Relaxed structures from a DFT study of interstitial P in ScAl7N8 (Cm)

They can include metastable forms and reference structures, such as a clean host or a free molecule. Learned potentials proposed many of the starting structures, and made any amorphous part.

A periodic cell (Al56N64PSc8, charge +5), relaxed in r2SCAN:
129
Lattice="-10.0372 -6.3218 -0.0035 10.0372 -6.3218 0.0035 0.0141 -6.3218 10.9645" pbc="T T T"
P -0.039 -12.568 0.043
N -2.928 -9.513 0.013
N 1.995 -9.517 0.015
N -8.329 -6.396 0.011
N -3.029 -6.36 0.007
Al -4.938 -6.339 0.024
Sc 0.041 -6.317 0.029
N 2.116 -6.325 0.006
Al 4.986 -6.329 0.016
N 6.919 -6.297 0.008
Sc -5.012 -3.209 0.015
Sc 4.995 -3.17 0.024
N -2.842 -3.139 0.036
Al -1.002 -3.196 0.103
N -0.512 -11.237 0.836
N -0.548 -1.384 0.803
Al -2.554 -11.074 0.935
Al 2.524 -11.05 0.985
Al -2.443 -7.961 0.955
N -0.552 -8.045 0.966
Al 2.571 -7.906 0.96
N 4.478 -7.856 0.986
N -5.501 -7.766 1.036
Al 7.339 -7.768 1.002
N -5.653 -4.886 0.972
N 4.504 -4.863 1.021
Al 2.644 -4.796 0.981
N -0.68 -4.669 1.034
Al -2.563 -4.899 1.06
Al -7.287 -7.9 1.154
Al 0.05 -7.936 2.736
N 1.948 -4.727 2.742
Al -4.954 -11.102 2.773
N -3.035 -11.102 2.751
Al 0.052 -11.106 2.77
N 1.933 -11.078 2.756
Al -9.98 -7.887 2.764
N -8.098 -7.932 2.787
Al -4.916 -7.889 2.805
N -3.03 -7.899 2.768
N 1.954 -7.93 2.756
Al 5.016 -7.898 2.787
N 6.945 -7.882 2.788
Al -5.04 -4.785 2.779
N -3.137 -4.776 2.801
Al 0.051 -4.714 2.754
N -0.608 -9.535 3.475
N -0.64 -3.125 3.47
Al -2.491 -9.504 3.631
N -5.661 -6.35 3.558
N -0.508 -6.316 3.649
Al 2.514 -6.332 3.643
N 4.393 -6.329 3.564
N -0.515 -12.659 3.665
Al 2.515 -12.654 3.687
Al -2.431 -12.647 3.693
Al -7.433 -9.515 3.687
N -5.516 -9.496 3.665
Al 2.573 -9.488 3.673
N 4.485 -9.499 3.681
Al 7.509 -9.492 3.651
Al -2.428 -6.336 3.682
Sc -0.027 -9.498 5.442
N -2.933 -12.657 5.497
Al 0.054 -12.653 5.534
N 1.994 -12.659 5.512
N -7.992 -9.5 5.482
Al -4.968 -9.506 5.513
N -3.003 -9.501 5.494
N 2.042 -9.5 5.495
Al 5.075 -9.494 5.527
N 7.043 -9.493 5.513
Sc -5.021 -6.331 5.484
N -2.95 -6.314 5.482
Al 0.06 -6.305 5.48
N 1.99 -6.341 5.512
Sc 5.026 -6.339 5.495
Sc -0.028 -3.178 5.464
Al 2.565 -14.262 6.428
Al -2.427 -14.217 6.431
Al -7.478 -11.054 6.408
Al -2.45 -11.097 6.419
Al 2.572 -11.076 6.4
Al 7.608 -11.095 6.432
Al -2.505 -7.884 6.375
Al 2.56 -7.934 6.389
N -0.616 -7.784 6.418
N -0.545 -14.148 6.477
N -0.56 -11.144 6.497
N -5.6 -10.987 6.479
N 4.454 -10.979 6.481
N -5.58 -8.019 6.47
N 4.424 -8.009 6.503
N -0.542 -4.874 6.535
Al -0.125 -7.835 8.106
Al -4.897 -14.235 8.213
N -3.017 -14.224 8.242
Al 0.066 -14.2 8.234
N 1.974 -14.229 8.249
N -8.077 -11.079 8.248
Al -4.989 -11.066 8.222
N -3.079 -11.078 8.241
Al 0.079 -11.097 8.238
N 1.98 -11.097 8.235
Al 5.167 -11.099 8.196
Al -4.986 -7.916 8.217
N -3.028 -7.881 8.231
Al 0.075 -17.341 8.266
N 7.062 -11.083 8.251
N 1.892 -7.951 8.323
Al 2.843 -9.648 8.958
Al -2.55 -9.488 9.022
N 4.624 -9.516 8.986
Al -2.424 -15.801 9.148
Al 2.558 -15.799 9.125
Al -2.451 -12.655 9.128
Al 2.615 -12.675 9.135
Al -7.424 -12.596 9.072
N -0.57 -12.626 9.066
N 4.53 -12.648 9.131
N -5.581 -9.49 9.052
N -0.5 -15.799 9.152
N -5.562 -12.671 9.176
Al 7.483 -12.634 9.188
N -0.566 -9.417 9.201
N -0.503 -6.328 9.39
Sc 1.063 -8.365 10.203
Al 0.08 -15.804 10.941
N 2.458 -9.458 10.954

A periodic cell (Al28N32PSc4, charge -2, atomic moments summing to 0.5 μB), relaxed in r2SCAN:
65
Lattice="-5.0116 6.3218 5.4805 5.0116 6.3218 -5.4805 -5.0257 6.3218 -5.484" pbc="T T T"
Al 0.002 11.065 -8.226
N -0.567 9.476 -7.428
Al -2.462 9.487 -7.311
Al -2.402 12.686 -7.333
N -0.51 12.685 -7.344
P -3.684 15.731 -5.867
N -2.837 6.304 -5.453
Al 0.05 6.411 -5.484
Al -4.958 9.528 -5.487
N -3.015 9.496 -5.472
Sc 0.075 9.488 -5.502
N 2.145 9.524 -5.511
N -2.731 12.649 -5.503
Al 0 12.595 -5.493
Sc -4.929 18.782 -5.466
Sc -4.88 12.943 -5.398
Al 2.634 7.899 -4.683
Al -2.449 7.922 -4.563
N -5.522 7.955 -4.613
N -5.537 11.071 -4.603
Al -2.432 11.075 -4.573
N -0.58 7.865 -4.507
N -0.562 11.116 -4.508
Al -2.297 14.093 -4.38
N -6.02 14.303 -4.363
N -5.901 17.403 -4.37
N 1.986 7.84 -2.93
Al -4.991 7.919 -2.818
N -3.113 7.924 -2.779
Al -4.978 11.142 -2.829
N -3.096 11.099 -2.783
Al -4.949 14.203 -2.842
N -3.076 4.813 -2.703
Al 0.039 7.933 -2.732
Al 0.04 11.062 -2.744
Al 0.075 4.838 -2.61
N 1.931 4.773 -2.611
N -2.989 14.24 -2.62
Al -7.477 9.504 -2.232
N -5.613 9.519 -2.057
Al -2.41 3.21 -1.86
N -0.62 6.408 -1.895
Al -2.579 9.513 -1.934
N -0.724 9.504 -1.943
N -0.611 12.597 -1.889
N -0.515 3.209 -1.832
Al -2.497 6.398 -1.822
Al -7.424 12.646 -1.831
Al -2.491 12.624 -1.825
N -5.539 12.652 -1.813
N -3.112 6.315 -0.058
Sc -5.189 9.508 -0.002
N -2.95 9.534 -0.036
N -3.067 12.692 -0.047
Al -0.838 9.506 0.114
N -7.24 9.507 0.542
Al -2.384 4.822 0.816
Al -2.799 7.857 1.012
Al -2.725 11.164 1.011
N -5.336 7.731 1.062
Al -7.234 11.222 1.101
N -5.333 11.284 1.068
N -3.036 4.849 2.585
Al -4.979 7.88 2.865
N -3.129 7.898 2.902

A periodic cell (Al28N32PSc4, atomic moments summing to 0.6 μB), relaxed in r2SCAN:
65
Lattice="-5.0116 6.3218 5.4805 5.0116 6.3218 -5.4805 -5.0257 6.3218 -5.484" pbc="T T T"
Al 0.017 11.12 -8.254
N -0.63 9.562 -7.428
Al -2.593 12.709 -7.442
N -0.7 12.673 -7.421
Al -2.504 9.588 -7.278
Sc -4.978 6.376 -5.526
Al 0.025 6.363 -5.498
N 1.974 6.412 -5.496
Al -4.965 9.477 -5.496
N -3.07 9.496 -5.487
N 2.098 9.493 -5.505
Sc 0.015 9.593 -5.496
N -2.898 12.692 -5.525
Al -0.811 12.659 -5.485
N -3.101 15.877 -5.542
Al -2.451 7.937 -4.596
N -0.581 7.878 -4.579
Al 2.573 7.951 -4.582
N -5.589 8.019 -4.519
N -5.405 10.943 -4.457
Al -2.673 11.045 -4.493
N -0.816 11.108 -4.461
Al -2.646 14.347 -4.52
N -5.543 14.413 -4.494
N -5.582 17.379 -4.533
N -3.069 4.757 -2.836
Al 0.068 4.756 -2.838
N 1.943 4.774 -2.791
N -3.044 7.936 -2.754
Al 0.071 7.99 -2.838
N 1.944 7.993 -2.801
Al 0.022 11.144 -2.807
Al -4.994 7.927 -2.743
Al -4.964 11.072 -2.676
N -3.097 11.103 -2.67
Al -4.988 14.301 -2.709
N -3.118 14.3 -2.696
Al -2.304 6.304 -2.1
N -0.433 6.378 -2.123
N -0.608 12.694 -1.97
Al -7.52 9.53 -1.867
N -5.636 9.496 -1.921
N -0.5 9.534 -1.879
Al -7.45 12.711 -1.877
N -5.55 12.692 -1.861
Al -2.498 12.704 -1.856
Al -2.436 3.232 -1.85
N -0.529 3.232 -1.842
Al -2.398 9.542 -1.849
N -2.279 5.974 -0.282
Sc -0.137 6.357 -0.068
Sc -4.919 9.412 -0.017
Al 0.019 9.577 -0.035
N -2.837 9.698 -0.037
N -7.928 12.682 -0.049
P -3.645 6.782 0.205
Al -7.459 11.089 0.842
Al -2.249 4.592 0.949
N -5.576 11.143 0.887
Al -2.424 11.208 0.902
N -5.824 7.926 1.047
Al -2.352 8.328 1.111
N -3.041 4.808 2.675
Al -5.009 7.949 2.724
N -3.069 8.022 2.837

A periodic cell (Al28N32PSc4, charge +5), relaxed in HSE06:
65
Lattice="-5.0116 6.3218 5.4805 5.0116 6.3218 -5.4805 -5.0257 6.3218 -5.484" pbc="T T T"
Al 0.091 11.008 -8.155
N -0.602 9.482 -7.373
Al -2.476 9.473 -7.286
P -2.358 12.637 -7.259
N -0.671 12.651 -7.292
Al 2.539 9.381 -7.234
N -2.851 12.64 -5.678
Sc -4.901 6.338 -5.496
Sc 0.03 9.434 -5.429
N 2.083 9.436 -5.419
Al -4.919 9.494 -5.414
N -2.972 9.488 -5.444
Sc -4.981 12.639 -5.437
Al -4.914 15.788 -5.42
N -2.977 15.79 -5.45
N 2.185 6.307 -5.314
Al 2.78 7.959 -4.568
N -5.431 7.989 -4.455
N -5.575 10.974 -4.507
Al -2.407 11.056 -4.52
N -0.556 11.132 -4.492
Al -2.406 14.229 -4.521
N -5.568 14.309 -4.508
N -5.376 17.307 -4.457
N -0.474 7.702 -4.376
Al -2.509 7.95 -4.432
Al 0.939 6.255 -3.913
N 2.032 4.998 -2.678
N 1.988 7.649 -2.661
Al -4.946 7.97 -2.683
Al -4.978 11.046 -2.742
N -3.069 11.081 -2.726
Al 0.031 11.097 -2.725
Al -4.982 14.241 -2.743
N -3.075 14.19 -2.727
N -2.988 4.718 -2.631
Al -0.369 4.652 -2.553
N -3.046 7.928 -2.637
Al -0.124 7.995 -2.55
Al -7.537 12.65 -2.012
N -0.592 6.337 -1.894
N -5.619 9.495 -1.883
N -5.627 12.645 -1.927
N -0.587 12.644 -1.895
Al -2.5 6.35 -1.758
Al -7.477 9.519 -1.796
Al -2.442 9.549 -1.773
N -0.516 9.554 -1.751
Al -2.49 12.634 -1.788
N -0.543 3.072 -1.736
Al -5.838 12.649 -0.129
N -3.033 6.325 0.046
Sc -4.95 9.527 0.047
N -7.758 12.65 -0.01
Al -4.958 6.325 0.11
N -2.892 9.528 0.054
Al -2.44 4.712 0.94
Al -2.431 7.931 0.943
Al -2.18 10.995 0.912
N -5.567 7.842 0.987
Al -7.556 11.016 1.018
N -5.508 11.246 1.09
N -3.083 4.7 2.74
N -3.084 7.955 2.739
Al -4.983 7.872 2.754

A periodic cell (Al28N32PSc4, charge +4, net moment 1 μB), relaxed in HSE06:
65
Lattice="-5.0116 6.3218 5.4805 5.0116 6.3218 -5.4805 -5.0257 6.3218 -5.484" pbc="T T T"
Al 0.217 11.204 -8.15
N -0.667 9.483 -7.65
Al -2.823 9.481 -7.262
Al -2.468 12.671 -7.314
N -0.537 12.653 -7.325
Al -4.689 15.803 -5.686
Sc -0.079 9.482 -5.554
Al -0.009 6.384 -5.491
N 1.949 6.361 -5.505
N 1.997 9.481 -5.516
Al -0.007 12.58 -5.489
N -2.986 12.665 -5.48
N -2.834 15.803 -5.508
Al -5.018 9.481 -5.423
N -3.058 9.481 -5.439
Al 2.532 7.93 -4.564
Al -2.497 7.881 -4.535
N -0.609 7.852 -4.534
N -5.612 7.953 -4.534
N -5.612 11.009 -4.534
Al -2.497 11.081 -4.535
N -0.609 11.111 -4.534
Al -2.376 14.168 -4.547
N -5.536 14.498 -4.437
N -5.525 17.109 -4.436
P -6.223 15.807 -3.747
Al -4.969 7.929 -2.776
Al 0.041 7.89 -2.783
N 1.939 7.888 -2.759
Al -4.969 11.033 -2.776
Al 0.041 11.072 -2.783
N -2.971 4.741 -2.733
Al -0.032 4.789 -2.676
N 1.893 4.773 -2.696
N -3.071 7.916 -2.727
N -3.071 11.046 -2.727
Al -4.799 14.082 -2.671
N -2.975 14.221 -2.733
Al -7.47 9.481 -1.965
N -5.619 9.481 -2.024
N -0.602 6.368 -1.901
N -0.602 12.595 -1.901
Al -2.387 3.159 -1.806
N -0.483 3.159 -1.807
Al -2.466 6.367 -1.841
Al -2.436 9.481 -1.84
N -0.5 9.481 -1.842
Al -7.481 12.613 -1.834
N -5.55 12.631 -1.845
Al -2.467 12.596 -1.841
Sc -5.182 9.478 -0.081
N -3.061 6.28 -0.024
Sc -0.046 6.374 0.022
N -3.045 9.481 -0.002
N -7.996 12.618 0.001
Sc -0.045 12.589 0.021
Al -2.479 4.709 0.916
Al -2.98 7.846 0.92
Al -7.386 11.116 0.933
Al -2.999 11.116 0.92
N -5.471 7.776 0.984
N -5.465 11.185 0.983
N -3.073 4.752 2.722
Al -5.042 7.851 2.802
N -3.118 7.867 2.783

A periodic cell (Al28N32PSc4, charge +3), relaxed in HSE06:
65
Lattice="-5.0116 6.3218 5.4805 5.0116 6.3218 -5.4805 -5.0257 6.3218 -5.484" pbc="T T T"
Al 0.227 11.199 -8.14
N -0.605 9.483 -7.618
Al -2.794 9.482 -7.311
Al -2.477 12.672 -7.312
N -0.534 12.658 -7.32
Al -4.693 15.803 -5.674
Al 0.008 6.356 -5.476
N -3.047 9.481 -5.466
Sc -0.07 9.481 -5.547
N 2.004 9.48 -5.505
Al 0.009 12.607 -5.475
N -2.991 12.667 -5.482
N -2.836 15.802 -5.514
Al -5.008 9.481 -5.437
Al -2.492 7.879 -4.557
Al 2.533 7.917 -4.563
Al -2.492 11.083 -4.556
N -0.602 7.84 -4.538
N -5.612 7.955 -4.541
N -5.612 11.007 -4.541
N -0.602 11.122 -4.539
Al -2.393 14.168 -4.539
N -5.481 14.496 -4.431
N -5.468 17.111 -4.43
P -6.227 15.808 -3.721
Al -4.972 7.931 -2.782
N -3.075 7.911 -2.755
Al 0.034 7.892 -2.781
N 1.934 7.891 -2.759
Al -4.972 11.031 -2.782
N -3.075 11.051 -2.755
Al 0.034 11.071 -2.782
N -2.963 4.748 -2.713
Al -0.042 4.799 -2.678
N 1.855 4.807 -2.677
Al -4.789 14.087 -2.66
N -2.967 14.214 -2.714
Al -7.478 9.481 -1.968
N -5.634 9.481 -2.041
N -0.613 6.38 -1.896
Al -2.465 9.481 -1.86
N -0.614 12.584 -1.897
Al -2.388 3.158 -1.799
N -0.494 3.159 -1.808
Al -2.471 6.382 -1.832
N -0.51 9.482 -1.843
Al -7.488 12.613 -1.833
N -5.546 12.626 -1.84
Al -2.472 12.581 -1.832
Sc -5.212 9.48 -0.084
N -3.138 9.48 -0.103
N -3.047 6.317 -0.004
Sc -0.048 6.382 0.024
N -8.001 12.617 -0.002
N -3.047 12.644 -0.003
Sc -0.047 12.581 0.024
Al -2.479 4.722 0.917
Al -2.91 7.922 0.932
Al -2.92 11.037 0.934
Al -7.405 11.115 0.941
N -5.511 7.779 0.993
N -5.509 11.182 0.992
N -3.078 4.75 2.721
Al -5.051 7.842 2.8
N -3.154 7.835 2.8

A periodic cell (Al28N32PSc4, charge +2, net moment 1 μB), relaxed in HSE06:
65
Lattice="-5.0116 6.3218 5.4805 5.0116 6.3218 -5.4805 -5.0257 6.3218 -5.484" pbc="T T T"
Al 0.271 11.157 -7.939
N -0.72 9.415 -7.634
Al -2.777 9.473 -7.304
Al -2.489 12.68 -7.319
N -0.571 12.724 -7.348
Al -4.658 15.801 -5.657
Sc -0.024 9.573 -5.585
Al 0.001 6.376 -5.485
N -3.065 9.484 -5.463
N 2.06 9.463 -5.484
Al 0.025 12.54 -5.515
N -3.014 12.666 -5.483
N -2.795 15.788 -5.525
Al -5.016 9.479 -5.446
Sc -5.056 18.884 -5.419
Al -2.47 7.891 -4.57
N -0.593 7.857 -4.561
Al 2.542 7.901 -4.559
N -5.603 7.955 -4.549
N -5.601 11.014 -4.547
Al -2.509 11.084 -4.55
N -0.638 11.132 -4.481
Al -2.388 14.144 -4.531
N -5.504 14.51 -4.451
N -5.317 17.101 -4.379
P -6.217 15.87 -3.75
Al -4.971 7.938 -2.797
N -3.066 7.918 -2.766
Al 0.027 7.91 -2.804
N 1.919 7.898 -2.766
Al -4.971 11.04 -2.786
Al 0.021 11.079 -2.758
N -2.896 4.756 -2.733
Al -0.065 4.795 -2.668
N 1.829 4.802 -2.657
N -3.08 11.056 -2.743
Al -4.833 14.094 -2.674
N -2.997 14.217 -2.708
N -5.639 9.493 -2.067
Al -7.478 9.481 -1.988
N -0.605 6.396 -1.91
Al -2.468 9.483 -1.856
N -5.554 12.62 -1.852
N -0.616 12.59 -1.862
N -0.498 3.147 -1.816
Al -2.389 3.166 -1.792
Al -2.458 6.387 -1.844
N -0.507 9.486 -1.821
Al -7.491 12.619 -1.845
Al -2.477 12.586 -1.815
Sc -5.255 9.437 -0.103
N -3.188 9.461 -0.127
N -3.011 6.325 -0.008
Sc -0.068 6.399 0.017
N -7.978 12.62 -0.014
N -3.051 12.625 0.01
Al -2.467 4.723 0.909
Al -2.899 7.929 0.92
Al -3.046 11.001 0.947
Al -7.389 11.117 0.934
N -5.511 7.737 0.989
N -5.463 11.167 0.975
N -3.085 4.754 2.715
Al -5.05 7.829 2.795
N -3.158 7.84 2.784

A periodic cell (Al28N32PSc4, charge +1), relaxed in HSE06:
65
Lattice="-5.0116 6.3218 5.4805 5.0116 6.3218 -5.4805 -5.0257 6.3218 -5.484" pbc="T T T"
Al 0.101 11.011 -8.206
N -0.602 9.473 -7.459
Al -2.51 9.588 -7.328
Al -2.534 15.802 -7.341
N -0.338 12.65 -7.103
P -1.935 12.103 -6.653
Al -0.021 6.339 -5.483
Sc 4.954 6.34 -5.454
Sc -0.036 9.536 -5.513
N 2.034 9.553 -5.515
Sc -4.951 12.641 -5.463
N -3.06 15.78 -5.483
N 1.964 6.333 -5.435
Al -4.99 9.486 -5.426
N -3.071 9.49 -5.445
Al -4.99 15.799 -5.444
N -2.831 12.665 -5.255
N -0.669 7.849 -4.579
Al -2.531 7.881 -4.593
Al 2.539 8.008 -4.619
N -5.57 10.991 -4.491
N -5.552 14.292 -4.51
Al -2.401 14.284 -4.46
N -5.602 17.297 -4.459
N -5.627 8.003 -4.443
Al -2.402 11.015 -4.444
N -0.496 11.17 -4.409
N 1.63 4.492 -3.064
Al -0.207 4.572 -2.856
N 1.739 8.1 -2.936
Al -0.138 8.093 -2.838
N -3.002 4.749 -2.746
Al -4.974 7.934 -2.695
N -3.038 7.89 -2.738
Al -5 11.036 -2.717
N -3.093 11.035 -2.679
Al 0.076 11.12 -2.665
Al -4.98 14.23 -2.738
N -3.08 14.248 -2.7
Al 1.585 6.308 -2.615
N -0.377 6.332 -2.035
N -5.657 9.463 -1.917
N -0.634 12.666 -1.901
N -0.585 3.115 -1.768
Al -2.47 3.151 -1.81
Al -2.44 6.33 -1.849
Al -2.453 9.481 -1.835
N -0.561 9.551 -1.788
N -5.535 12.645 -1.836
Al -2.516 12.649 -1.842
Al -7.451 12.671 -1.827
N -2.918 9.412 -0.063
N -2.867 6.333 0.031
Sc -4.978 9.499 0
N -8.051 12.655 -0.035
Al -4.765 6.351 0.212
Al -2.456 10.968 0.829
Al -7.553 11.089 0.859
N -5.719 11.164 0.878
Al -2.418 4.726 0.971
N -5.523 7.855 1.034
Al -2.398 7.936 0.98
N -3.038 4.782 2.776
Al -4.936 7.895 2.802
N -3.035 7.909 2.778

A periodic cell (Al28N32PSc4, net moment 1 μB), relaxed in HSE06:
65
Lattice="-5.0116 6.3218 5.4805 5.0116 6.3218 -5.4805 -5.0257 6.3218 -5.484" pbc="T T T"
Al 0.069 11.011 -8.114
N -0.625 9.432 -7.376
Al -2.448 12.637 -7.358
Al -2.514 9.428 -7.308
N -0.538 12.637 -7.322
Sc 4.877 6.315 -5.463
Sc 0.048 9.345 -5.457
N 2.137 9.421 -5.455
Al -4.965 9.53 -5.484
N -3.065 9.483 -5.522
Sc -4.976 12.637 -5.479
N -2.908 12.637 -5.522
Al -4.965 15.745 -5.483
N -3.064 15.792 -5.522
Al -0.786 6.316 -5.396
N 2.768 6.316 -4.906
Al -2.418 11.023 -4.672
Al -2.418 14.251 -4.672
N -0.539 11.099 -4.571
Al -2.671 7.966 -4.46
N -5.619 10.99 -4.526
N -5.619 14.285 -4.525
N -0.811 7.877 -4.389
N -5.362 8.079 -4.425
N -5.363 17.196 -4.425
Al 2.796 8.061 -4.339
N -3.066 10.976 -2.907
N -3.066 14.299 -2.907
Al 0.031 11.047 -2.789
Al -5.003 11.053 -2.768
Al -5.003 14.221 -2.767
Al 0.007 4.742 -2.727
N 1.935 4.689 -2.678
Al 0.007 7.889 -2.727
N 1.934 7.942 -2.678
N -3.08 4.711 -2.61
Al -4.943 7.942 -2.633
N -3.081 7.92 -2.609
Al -2.432 12.637 -2.3
N -0.592 12.637 -2.014
N -0.588 6.315 -1.91
N -5.637 9.521 -1.896
Al -7.574 12.637 -1.929
N -5.698 12.637 -1.924
Al -2.413 3.116 -1.825
N -0.519 3.132 -1.824
Al -2.474 6.315 -1.809
Al -7.526 9.525 -1.828
Al -2.413 9.515 -1.825
N -0.519 9.499 -1.824
P -3.576 12.64 -0.407
Al -4.978 6.315 -0.001
N -3.038 6.315 0.014
N -2.876 9.533 0.025
Sc -4.964 9.607 0.023
N -7.91 12.637 -0.007
Al -2.463 4.732 0.912
N -5.551 7.854 0.91
Al -2.463 7.899 0.912
Al -7.681 10.987 1.02
Al -2.217 10.892 1.141
N -5.821 11.077 1.091
N -3.099 4.731 2.708
Al -4.98 7.905 2.692
N -3.099 7.9 2.708

A periodic cell (Al28N32PSc4, charge -1), relaxed in HSE06:
65
Lattice="-5.0116 6.3218 5.4805 5.0116 6.3218 -5.4805 -5.0257 6.3218 -5.484" pbc="T T T"
Al 0.072 10.998 -8.131
N -0.605 9.426 -7.351
Al -2.503 9.414 -7.263
Al -2.424 12.627 -7.324
N -0.534 12.608 -7.311
Sc 0.151 9.273 -5.452
N -3.176 9.474 -5.522
N 2.242 9.61 -5.506
Sc -4.927 12.624 -5.483
N -2.868 12.625 -5.49
Al -4.945 15.738 -5.456
N -3.033 15.805 -5.479
Al -0.524 6.486 -5.351
N 1.112 7.281 -5.207
Al -2.399 10.966 -4.661
N -0.514 11.066 -4.587
Al -2.396 14.247 -4.625
Al -2.764 7.946 -4.478
N -5.572 7.996 -4.468
N -5.56 11.016 -4.473
N -5.542 14.25 -4.478
Al 2.573 8.097 -4.441
N -5.451 17.192 -4.424
N -0.989 8.005 -4.316
N -3.014 10.95 -2.892
Al 0.012 7.879 -2.757
Al 0.09 11.012 -2.818
N -3.029 14.237 -2.823
N -3.066 4.716 -2.68
N 1.954 4.686 -2.661
Al 0.024 4.764 -2.744
Al -5.03 7.914 -2.667
Al -4.945 11.068 -2.714
Al -4.96 14.186 -2.699
N -3.176 7.889 -2.625
N 1.969 7.925 -2.642
Al -2.307 12.589 -2.279
N -0.459 12.627 -2.1
N -0.504 3.141 -1.876
N -0.593 6.318 -1.91
N -5.608 9.515 -1.89
Al -7.542 12.624 -1.857
Al -2.393 3.144 -1.849
Al -2.493 6.314 -1.825
Al -2.392 9.445 -1.846
Al -7.488 9.511 -1.805
N -0.484 9.485 -1.804
N -5.646 12.628 -1.832
P -2.973 12.311 -0.204
Al -0.055 3.188 0.002
Al -4.965 6.303 0.01
N -3.018 6.306 0.014
N -2.823 9.346 0.009
Sc -4.887 9.635 0.002
N -8.042 12.641 -0.01
Sc -0.196 12.597 -0.038
Al -2.402 4.786 0.94
Al -2.396 7.82 0.932
N -5.527 7.879 0.894
Al -7.589 11.062 0.971
N -5.724 11.183 1.032
Al -2.268 10.719 1.149
N -3.042 4.719 2.728
Al -4.914 7.913 2.661
N -3.033 7.889 2.72

A periodic cell (Al28N32PSc4, charge -2, net moment 1 μB), relaxed in HSE06:
65
Lattice="-5.0116 6.3218 5.4805 5.0116 6.3218 -5.4805 -5.0257 6.3218 -5.484" pbc="T T T"
Al 0.083 10.989 -8.116
Al -2.495 9.423 -7.274
N -0.597 9.414 -7.34
Al -2.41 12.619 -7.336
N -0.523 12.604 -7.305
N -3.179 9.509 -5.543
N 2.256 9.572 -5.503
Sc -4.92 12.627 -5.505
N -2.862 12.62 -5.497
Al -4.94 15.736 -5.469
N -3.033 15.795 -5.481
Sc 0.144 9.245 -5.436
Al -0.603 6.49 -5.341
N 1.024 7.257 -5.047
Al -2.392 10.967 -4.653
N -0.505 11.059 -4.592
Al -2.393 14.239 -4.629
Al -2.861 7.949 -4.484
N -5.564 11.035 -4.478
N -5.546 14.241 -4.494
N -5.464 8.051 -4.433
Al 2.639 8.058 -4.446
N -5.42 17.154 -4.39
N -1.078 8.035 -4.327
N -3.021 10.963 -2.878
Al 0.035 4.761 -2.767
Al 0.049 7.849 -2.843
Al 0.087 11.013 -2.816
N -3.038 14.238 -2.835
N -3.057 4.714 -2.664
N 1.966 4.681 -2.688
Al -4.949 11.079 -2.714
Al -4.968 14.186 -2.714
Al -5.014 7.929 -2.641
N -3.168 7.896 -2.589
N 2.017 7.923 -2.63
Al -2.314 12.593 -2.236
N -0.459 12.638 -2.142
N -0.5 3.143 -1.885
N -0.575 6.316 -1.936
N -5.61 9.534 -1.881
Al -7.561 12.624 -1.854
Al -2.387 3.133 -1.848
Al -2.477 6.319 -1.83
Al -7.485 9.511 -1.805
Al -2.368 9.46 -1.837
N -0.458 9.462 -1.826
N -5.655 12.638 -1.835
P -2.909 12.414 -0.137
Al -0.043 3.207 -0.001
Al -4.957 6.296 0.011
N -3.01 6.293 0.014
N -2.835 9.343 0.006
Sc -4.895 9.64 0.006
N -8.04 12.632 -0.018
Sc -0.34 12.58 -0.049
Al -2.402 4.766 0.935
Al -2.399 7.819 0.926
N -5.524 7.875 0.883
Al -7.626 11.061 0.968
N -5.755 11.169 1.029
Al -2.245 10.728 1.097
N -3.042 4.716 2.722
Al -4.91 7.917 2.652
N -3.029 7.893 2.713

A periodic cell (Al28N32PSc4, charge -3), relaxed in HSE06:
65
Lattice="-5.0116 6.3218 5.4805 5.0116 6.3218 -5.4805 -5.0257 6.3218 -5.484" pbc="T T T"
N -1.294 12.617 -9.082
Al -0.097 11.185 -8.277
N -0.662 9.469 -7.472
Al -2.318 12.614 -7.479
Al -2.536 9.448 -7.357
Al -2.536 15.782 -7.357
Al 2.501 9.464 -7.328
N -0.396 12.613 -6.962
N -3.053 9.51 -5.556
N -2.943 12.615 -5.557
N -3.053 15.72 -5.556
Sc -0.004 9.422 -5.529
N 2.062 9.491 -5.48
Sc 4.804 6.294 -5.411
Al -2.456 11.047 -4.651
Al -2.457 14.183 -4.651
Al -2.699 7.918 -4.554
N -5.411 8.206 -4.646
N -5.612 11.028 -4.567
N -5.612 14.202 -4.567
N -5.412 17.025 -4.645
N -0.82 7.845 -4.538
N -0.589 11.064 -4.473
Al 2.756 7.926 -4.387
N -3.115 10.987 -2.867
N -3.115 14.243 -2.867
Al -0.06 4.742 -2.836
Al -5.108 7.722 -2.797
Al -0.06 7.844 -2.836
Al -5.037 11.013 -2.804
Al -5.037 14.217 -2.804
N 1.816 4.642 -2.698
N -3.175 4.71 -2.722
N -3.175 7.876 -2.722
N 1.816 7.944 -2.698
Al -0.005 10.998 -2.732
Al -2.457 12.615 -2.158
N -0.719 6.293 -2.015
N -5.674 9.438 -1.992
N -5.744 12.615 -1.969
N -0.595 12.615 -2.014
N -0.609 3.178 -1.896
N -0.609 9.408 -1.895
Al -7.622 12.615 -1.91
Al -2.623 6.293 -1.84
Al -2.51 9.444 -1.848
Al 0.057 3.286 -0.116
Sc 0.029 6.293 -0.125
Al 0.056 9.302 -0.115
P -3.281 12.614 -0.115
N -2.949 9.417 0
Sc -5.016 9.487 -0.049
N -8.029 12.615 -0.049
Al -5.578 12.615 -0.048
N -3.005 6.293 0.07
Al -4.925 6.293 0.212
Al -2.457 4.707 0.919
Al -2.458 7.879 0.919
Al -7.711 10.989 0.927
N -5.831 11.063 0.942
N -5.601 7.844 1.007
Al -2.257 10.981 1.093
N -3.125 4.702 2.719
Al -5.017 7.91 2.748
N -3.126 7.883 2.719
